Relaxed crystal structures

Sr2GdNbO6 (P21/c), relaxed in r2SCAN:
{"group": "P2_1/c", "cell": {"a": 5.829, "b": 5.935, "c": 10.115, "beta": 124.94}, "sites": [["Sr", "4e", 0.2592, 0.0409, 0.7494], ["Gd", "2a", 0, 0, 0], ["Nb", "2d", 0.5, 0, 0.5], ["O", "4e", 0.1808, 0.0285, 0.2678], ["O", "4e", 0.2695, 0.6925, 0.0438], ["O", "4e", 0.3596, 0.2254, 0.049]]}

Sr6Ac2O9 (P-31m), relaxed in r2SCAN:
{"group": "P-31m", "cell": {"a": 6.384, "c": 9.056}, "sites": [["Ac", "2c", "1/3", "2/3", 0], ["Sr", "6k", 0.675, 0, 0.3361], ["O", "6k", 0.3735, 0, 0.1737], ["O", "1b", 0, 0, 0.5], ["O", "2d", "1/3", "2/3", 0.5]]}

Sr2La6O11 (C2/m), relaxed in r2SCAN:
{"group": "C2/m", "cell": {"a": 14.568, "b": 3.778, "c": 12.564, "beta": 105.2}, "sites": [["La", "4i", 0.2013, 0, 0.1069], ["La", "4i", 0.4763, 0, 0.1416], ["La", "4i", 0.8691, 0, 0.3442], ["Sr", "4i", 0.1627, 0, 0.3847], ["O", "2a", 0, 0, 0], ["O", "4i", 0.3284, 0, 0.0068], ["O", "4i", 0.3518, 0, 0.2318], ["O", "4i", 0.0043, 0, 0.2619], ["O", "4i", 0.6947, 0, 0.251], ["O", "4i", 0.3436, 0, 0.4703]]}

SrAc2O4 (R3m), relaxed in r2SCAN:
{"group": "R3m", "cell": {"a": 4.065, "c": 27.2}, "sites": [["Ac", "3a", 0, 0, 0], ["Ac", "3a", 0, 0, 0.2185], ["Sr", "3a", 0, 0, 0.7765], ["O", "3a", 0, 0, 0.369], ["O", "3a", 0, 0, 0.1296], ["O", "3a", 0, 0, 0.8698], ["O", "3a", 0, 0, 0.6207]]}

SrLa2O4 (Pm), relaxed in r2SCAN:
{"group": "Pm", "cell": {"a": 6.757, "b": 3.885, "c": 9.366, "beta": 103.82}, "sites": [["La", "1a", 0, 0, 0], ["O", "1a", 0.3593, 0, 0.1207], ["La", "1a", 0.774, 0, 0.3266], ["O", "1a", 0.1195, 0, 0.3992], ["O", "1a", 0.8616, 0, 0.5961], ["La", "1a", 0.2141, 0, 0.6591], ["O", "1a", 0.64, 0, 0.849], ["Sr", "1b", 0.4936, 0.5, -0.0089], ["O", "1b", 0.881, 0.5, 0.1284], ["Sr", "1b", 0.2727, 0.5, 0.3214], ["O", "1b", 0.6379, 0.5, 0.395], ["O", "1b", 0.3668, 0.5, 0.6114], ["La", "1b", 0.7191, 0.5, 0.6689], ["O", "1b", 0.0929, 0.5, 0.8514]]}
